Relaxed surfaces of MoWO6 (P-1)

Miller indices refer to the conventional cell with roughly a = 7.3 Å, b = 7.5 Å, c = 7.8 Å, alpha = 90.0°, beta = 91.1°, gamma = 90.0°. A slab's termination, or an adsorbate's site, needn't be the most stable one. Unless it was free, the lattice is the bulk crystal's, which may come from another functional.

A (001) slab (8 Mo, 48 O and 8 W atoms), relaxed in r2SCAN+U:
64
Lattice="7.272 0 0 -0.0028 7.5613 0 0 0 30.3501" pbc="T T F"
O 1.436 3.975 7.143
O 5.521 7.507 7.152
Mo 1.643 4.015 8.794
Mo 5.298 7.35 8.795
O 3.429 0.156 8.873
O 3.512 3.629 8.863
O 5.132 5.568 9.005
O 1.478 1.941 9.1
O 1.82 5.779 9.131
O 5.445 1.846 9.232
O 7.06 3.967 9.299
O 7.149 7.379 9.323
W 1.686 0.224 9.562
W 5.251 3.594 9.565
O 1.873 3.819 11.163
O 5.044 7.372 11.164
O 1.916 0.247 11.27
O 5.019 3.711 11.27
W 1.633 4.006 12.872
W 5.274 7.323 12.883
O 7.087 0.281 12.965
O 7.089 3.503 12.979
O 1.378 5.758 13.037
O 4.995 1.812 13.208
O 5.541 5.591 13.197
O 1.884 1.973 13.364
O 3.457 4.04 13.435
O 3.44 7.305 13.431
Mo 1.635 0.232 13.52
Mo 5.265 3.533 13.51
O 1.378 3.985 15.136
O 5.5 7.535 15.141
O 1.376 0.036 15.209
O 5.498 3.586 15.214
Mo 1.611 4.037 16.84
Mo 5.241 7.339 16.831
O 3.436 0.266 16.919
O 3.419 3.531 16.915
O 4.992 5.597 16.986
O 1.881 5.758 17.142
O 1.335 1.98 17.153
O 5.498 1.812 17.314
O 7.059 4.068 17.371
O 7.061 7.29 17.385
W 1.602 0.248 17.467
W 5.243 3.564 17.478
O 1.856 3.86 19.08
O 4.96 7.323 19.08
O 1.832 0.198 19.186
O 5.003 3.751 19.187
W 1.625 3.976 20.785
W 5.19 7.346 20.788
O 6.999 0.191 21.028
O 7.088 3.604 21.051
O 1.431 5.724 21.118
O 5.055 1.792 21.219
O 1.744 2.003 21.345
O 5.398 5.629 21.25
O 3.363 3.942 21.487
O 3.447 7.415 21.478
Mo 1.577 0.221 21.555
Mo 5.233 3.555 21.556
O 1.355 0.063 23.198
O 5.44 3.595 23.207

A (001) slab (8 Mo, 48 O and 8 W atoms), relaxed in r2SCAN+U:
64
Lattice="7.272 0 0 -0.0028 7.5613 0 0 0 30.3591" pbc="T T F"
O 1.828 3.851 7.137
O 4.988 7.365 7.131
W 1.599 3.995 8.802
W 5.207 7.344 8.803
O 7.083 0.166 8.88
O 6.995 3.634 8.89
O 1.444 5.784 9.028
O 5.065 1.845 9.124
O 5.374 5.576 9.159
O 1.721 1.95 9.255
O 3.357 7.425 9.339
O 3.445 3.935 9.354
Mo 1.547 0.202 9.57
Mo 5.255 3.563 9.568
O 1.336 3.972 11.179
O 5.452 7.541 11.182
O 1.307 0.071 11.256
O 5.49 3.555 11.259
O 3.383 3.539 12.942
Mo 1.568 4.036 12.88
Mo 5.204 7.341 12.87
O 3.389 0.261 12.952
O 4.957 5.595 13.022
O 1.295 1.981 13.188
O 1.831 5.762 13.181
O 5.453 1.817 13.349
O 7.012 4.067 13.417
O 7.026 7.296 13.425
W 1.567 0.253 13.51
W 5.198 3.566 13.519
O 1.806 3.826 15.134
O 4.937 7.355 15.133
O 1.808 0.219 15.227
O 4.938 3.748 15.225
W 1.546 4.007 16.84
W 5.178 7.321 16.849
O 6.991 0.278 16.934
O 7.005 3.507 16.942
O 1.292 5.757 17.01
O 4.914 1.812 17.178
O 5.45 5.593 17.171
O 1.788 1.979 17.337
O 3.362 4.035 17.417
O 3.356 7.312 17.407
Mo 1.541 0.233 17.489
Mo 5.176 3.538 17.479
O 1.255 4.019 19.1
O 5.438 7.503 19.103
O 1.292 0.033 19.177
O 5.409 3.602 19.18
Mo 1.49 4.011 20.791
Mo 5.198 7.372 20.789
O 3.387 0.149 21.02
O 3.3 3.639 21.005
O 5.023 5.624 21.104
O 1.371 1.998 21.2
O 1.68 5.729 21.235
O 5.301 1.79 21.331
O 7.022 3.94 21.469
O 6.934 7.408 21.479
W 1.538 0.23 21.556
W 5.145 3.578 21.557
O 1.756 0.208 23.228
O 4.916 3.723 23.222
